Computed properties of YNbN2 (P3m1)

YNbN2 was modelled from YNbN2 (P63/mmc; itself a constructed crystal) by rearranging the Y and Nb atoms into a pattern of space group P3m1.

Method
The geometry is from r2SCAN (VASP, 520 eV cutoff) under symmetry constraints. Values from PBEsol (Quantum ESPRESSO) follow a separate relaxation.

Computing times, on virtual CPUs of a shared Intel Xeon server
Method | k-points | One run
r2SCAN (VASP) | 12×12×2 | not given
r2SCAN (GPAW) | 12×12×2 | 13 min on 8 CPUs
PBEsol (Quantum ESPRESSO) | 12×12×2 | not given
v2-sregTM (VASP) | 12×12×2 | not given
HSE06 (VASP) | 7×7×1 | not given
One run is the wall time to compute the 16-atom cell from scratch, at fixed geometry with those k-points, plus any analysis of its bands, orbitals and charges, which differs between methods.

A machine-learned potential finds that this structure, once disturbed, distorts and gains at least 9 meV per atom. The density of states is a broadened average over interpolated bands, and can be 20% or more from the value at the Fermi level itself.

Structure
Trigonal, P3m1 (No. 156), with a = 3.230 Å, c = 21.944 Å
N 1b (1/3, 2/3, 0.3221), 1b (1/3, 2/3, 0.8010), 1c (2/3, 1/3, 0.1887), 1c (2/3, 1/3, 0.6890), 1c (2/3, 1/3, 0.0523), 1c (2/3, 1/3, 0.5700), 1b (1/3, 2/3, 0.4598), 1b (1/3, 2/3, 0.9199)
Y 1a (0, 0, 0.9887), 1a (0, 0, 0.2552), 1b (1/3, 2/3, 0.1220), 1c (2/3, 1/3, 0.3879)
Nb 1a (0, 0, 0.5115), 1a (0, 0, 0.7432), 1b (1/3, 2/3, 0.6274), 1c (2/3, 1/3, 0.8612)

Properties
Formation energy (eV/atom): r2SCAN gives −1.484, PBEsol gives −1.455
Volume per atom (Å³): r2SCAN gives 12.39, PBEsol gives 12.11
Density of states within 0.4 eV of E_F (states/eV per atom): r2SCAN gives 0.30, PBEsol gives 0.31

It has no band gap in r2SCAN, and the states at the Fermi level are mainly Nb d.

Stability
At 0 K, the machine-learned potential MACE-MPA-0 finds it unstable, with imaginary vibration in a supercell of 64 atoms (down to 52i cm⁻¹). In r2SCAN another ordering, of space group P63/mmc, lies 222 meV/atom lower.